Relaxed structures from a DFT study of an adlayer of Cp on Mo(111)

They can include metastable forms and reference structures, such as a clean host or a free molecule. Learned potentials proposed many of the starting structures, and made any amorphous part.

A slab (C30H30Mo84), relaxed in rev-vdW-DF2 with the first 42 atoms held:
144
Lattice="11.7814 0 0 -5.8907 10.203 0 0 0 27.5" pbc="T T F"
Mo 9.257 0.486 6
Mo 1.683 1.943 6
Mo 5.891 3.401 6
Mo -1.683 4.859 6
Mo 2.525 6.316 6
Mo 6.732 7.774 6
Mo -0.841 9.231 6
Mo 6.732 0.972 6.909
Mo -0.841 2.429 6.909
Mo 3.366 3.887 6.909
Mo 7.574 5.344 6.909
Mo 0 6.802 6.909
Mo 4.208 8.26 6.909
Mo -3.366 9.717 6.909
Mo 0 0 7.818
Mo 4.208 1.458 7.818
Mo 8.415 2.915 7.818
Mo 0.842 4.373 7.818
Mo 5.049 5.83 7.818
Mo -2.525 7.288 7.818
Mo 1.683 8.745 7.818
Mo 9.257 0.486 8.727
Mo 1.683 1.943 8.727
Mo 5.891 3.401 8.727
Mo -1.683 4.859 8.727
Mo 2.525 6.316 8.727
Mo 6.732 7.774 8.727
Mo -0.841 9.231 8.727
Mo 6.732 0.972 9.636
Mo -0.841 2.429 9.636
Mo 3.366 3.887 9.636
Mo 7.574 5.344 9.636
Mo 0 6.802 9.636
Mo 4.208 8.26 9.636
Mo -3.366 9.717 9.636
Mo 0 0 10.545
Mo 4.208 1.458 10.545
Mo 8.415 2.915 10.545
Mo 0.842 4.373 10.545
Mo 5.049 5.83 10.545
Mo -2.525 7.288 10.545
Mo 1.683 8.745 10.545
Mo 9.255 0.474 11.461
Mo 1.692 1.942 11.463
Mo 5.884 3.403 11.471
Mo -1.686 4.862 11.467
Mo 2.515 6.316 11.489
Mo 6.737 7.766 11.463
Mo -0.838 9.238 11.471
Mo 6.72 0.975 12.329
Mo -3.354 9.706 12.326
Mo -0.848 2.422 12.352
Mo 3.358 3.892 12.401
Mo 7.586 5.335 12.376
Mo 0.008 6.796 12.41
Mo 4.196 8.243 12.383
Mo 4.184 1.46 13.305
Mo 8.397 2.884 13.277
Mo 0.822 4.352 13.256
Mo 5.042 5.83 13.268
Mo -2.51 7.316 13.291
Mo 1.667 8.744 13.297
Mo -5.87 10.199 13.265
Mo 9.257 0.48 14.136
Mo 6.741 7.758 14.149
Mo 1.665 1.914 14.157
Mo 5.874 3.436 14.187
Mo -1.724 4.854 14.187
Mo -0.835 9.202 14.206
Mo 2.513 6.311 14.337
Mo 6.657 0.985 15.022
Mo 7.636 5.363 15.022
Mo 4.264 8.337 15.024
Mo -0.901 2.367 15.082
Mo 3.382 3.837 15.099
Mo -3.358 9.713 15.059
Mo -0.076 6.795 15.151
Mo 8.417 2.833 15.843
Mo 0.69 4.213 15.755
Mo 4.241 1.455 15.856
Mo 5.1 5.933 15.859
Mo 1.802 8.842 15.89
Mo -5.828 10.135 15.855
Mo -2.578 7.248 15.96
C 2.979 5.658 16.613
C 1.823 6.669 16.654
C 7.563 0.799 17.056
H 8.512 1.402 17.166
H -0.666 3.044 17.327
C 2.47 4.423 17.27
C 0.719 5.964 17.349
H 3.784 6.154 17.258
H 2.192 7.556 17.304
C -3.909 9.321 17.283
C -2.727 10.201 17.341
C 6.219 1.371 17.459
H 6.122 2.466 17.501
H 8.89 4.571 17.534
H -1.75 9.744 17.506
H -3.798 8.253 17.566
C 10.141 2.701 17.736
H 3.155 3.713 17.722
H 6.469 7.255 17.69
H 6.573 4.578 17.786
C 1.183 4.693 17.837
H -1.717 5.803 17.858
H -0.022 6.503 17.926
C 1.92 9.844 17.941
C -4.996 10.045 17.949
C 2.759 1.205 18.011
C 9.028 3.593 17.993
C 5.681 6.621 18.081
C 5.78 5.194 18.207
H -0.556 8.22 18.229
H 2.949 9.573 18.202
C 1.408 1.12 18.337
C -2.211 6.684 18.273
H 3.431 1.978 18.386
H 5.981 9.516 18.471
H 0.703 4.133 18.64
C 5.855 0.625 18.652
C -1.454 7.838 18.703
C 10.104 1.719 18.791
H 10.79 0.895 18.927
H 0.854 1.873 18.891
C 0.871 9.833 18.92
C 4.665 7.05 19
C 8.348 3.12 19.134
C 4.846 4.784 19.18
C -3.28 6.543 19.236
H 4.342 8.08 19.154
H 4.972 0.826 19.257
H 7.796 5.726 19.285
H 4.694 3.76 19.525
C 9.024 1.987 19.625
H 7.453 3.558 19.57
C 4.168 5.927 19.669
C -2.09 8.401 19.805
H 0.818 9.137 19.757
C -3.22 7.6 20.13
H -1.784 9.303 20.333
H 3.374 5.926 20.414
H 8.724 1.394 20.487
H -3.908 7.772 20.957

A slab (C35H35Mo84), relaxed in rev-vdW-DF2 with the first 42 atoms held:
154
Lattice="11.7814 0 0 -5.8907 10.203 0 0 0 27.5" pbc="T T F"
Mo 9.257 0.486 6
Mo 1.683 1.943 6
Mo 5.891 3.401 6
Mo -1.683 4.859 6
Mo 2.525 6.316 6
Mo 6.732 7.774 6
Mo -0.841 9.231 6
Mo 6.732 0.972 6.909
Mo -0.841 2.429 6.909
Mo 3.366 3.887 6.909
Mo 7.574 5.344 6.909
Mo 0 6.802 6.909
Mo 4.208 8.26 6.909
Mo -3.366 9.717 6.909
Mo 0 0 7.818
Mo 4.208 1.458 7.818
Mo 8.415 2.915 7.818
Mo 0.842 4.373 7.818
Mo 5.049 5.83 7.818
Mo -2.525 7.288 7.818
Mo 1.683 8.745 7.818
Mo 9.257 0.486 8.727
Mo 1.683 1.943 8.727
Mo 5.891 3.401 8.727
Mo -1.683 4.859 8.727
Mo 2.525 6.316 8.727
Mo 6.732 7.774 8.727
Mo -0.841 9.231 8.727
Mo 6.732 0.972 9.636
Mo -0.841 2.429 9.636
Mo 3.366 3.887 9.636
Mo 7.574 5.344 9.636
Mo 0 6.802 9.636
Mo 4.208 8.26 9.636
Mo -3.366 9.717 9.636
Mo 0 0 10.545
Mo 4.208 1.458 10.545
Mo 8.415 2.915 10.545
Mo 0.842 4.373 10.545
Mo 5.049 5.83 10.545
Mo -2.525 7.288 10.545
Mo 1.683 8.745 10.545
Mo 9.258 0.484 11.441
Mo 1.684 1.942 11.441
Mo 5.892 3.4 11.441
Mo -1.682 4.857 11.441
Mo 2.526 6.314 11.441
Mo 6.734 7.772 11.441
Mo -0.84 9.23 11.441
Mo 6.733 0.973 12.393
Mo -0.841 2.431 12.393
Mo 3.367 3.888 12.393
Mo 7.575 5.346 12.393
Mo 0.001 6.803 12.394
Mo 4.209 8.261 12.393
Mo -3.365 9.719 12.393
Mo 4.214 1.452 13.283
Mo 8.422 2.91 13.283
Mo 0.847 4.367 13.283
Mo 5.055 5.825 13.283
Mo -2.518 7.282 13.283
Mo 1.689 8.74 13.283
Mo -5.884 10.198 13.282
Mo 9.25 0.501 14.199
Mo 1.675 1.958 14.2
Mo 5.883 3.416 14.2
Mo -1.69 4.874 14.199
Mo 2.517 6.331 14.2
Mo 6.726 7.789 14.199
Mo -0.849 9.246 14.201
Mo 6.712 1.043 15.042
Mo -0.863 2.501 15.044
Mo 3.346 3.958 15.044
Mo 7.553 5.416 15.043
Mo -0.02 6.873 15.045
Mo 4.187 8.331 15.043
Mo -3.386 9.788 15.043
H 9.11 0.904 15.927
H 1.542 2.364 15.928
H 5.747 3.821 15.928
H -1.827 5.277 15.928
H 2.382 6.736 15.929
H 6.586 8.193 15.928
H -0.983 9.652 15.929
Mo 0.001 0.003 16.075
Mo 4.209 1.459 16.078
Mo 8.414 2.917 16.076
Mo 0.843 4.375 16.077
Mo 5.05 5.833 16.078
Mo -2.525 7.292 16.076
Mo 1.684 8.748 16.078
C 1.914 1.284 16.456
C 6.121 2.742 16.456
C -1.455 4.199 16.457
C 2.756 5.657 16.457
C 6.962 7.114 16.456
C -0.61 8.572 16.458
C 3.595 10.029 16.456
C 10.36 0.664 17.471
C 0.712 1.4 17.474
C 2.788 2.12 17.474
C 4.922 2.857 17.476
C 6.995 3.581 17.474
C 9.124 4.315 17.475
C -0.581 5.035 17.473
C 1.555 5.771 17.475
C 3.628 6.495 17.475
C 5.761 7.231 17.476
C -3.946 7.952 17.472
C -1.81 8.687 17.476
C 0.265 9.411 17.475
C 2.395 10.146 17.477
C 5.335 0.396 17.741
C 8.188 1.383 17.739
C 9.542 1.853 17.737
C 0.615 2.84 17.738
C 1.969 3.31 17.739
C 4.821 4.297 17.739
C 6.175 4.769 17.74
C -2.753 5.755 17.739
C -1.399 6.224 17.739
C 1.455 7.211 17.739
C 2.808 7.683 17.741
C 5.663 8.671 17.739
C -4.765 9.141 17.739
C -1.909 10.127 17.74
H 10.516 0.237 18.471
H 0.858 0.97 18.474
H 2.942 1.693 18.473
H 5.07 2.428 18.475
H 9.928 2.463 18.548
H 7.15 3.153 18.472
H 9.27 3.885 18.474
H 4.14 4.537 18.549
H -0.427 4.607 18.472
H 1.701 5.342 18.475
H 3.784 6.067 18.474
H 5.909 6.802 18.476
H -3.79 7.526 18.472
H 0.772 7.451 18.549
H -1.663 8.257 18.475
H 4.982 8.912 18.55
H 0.42 8.983 18.474
H 2.543 9.717 18.476
H 3.301 0.164 18.552
H 5.718 1.004 18.554
H 7.509 1.625 18.551
H -0.064 3.081 18.55
H 2.352 3.918 18.552
H 6.558 5.377 18.554
H -3.433 5.998 18.55
H -1.016 6.832 18.552
H 3.19 8.292 18.555
H -4.38 9.75 18.55
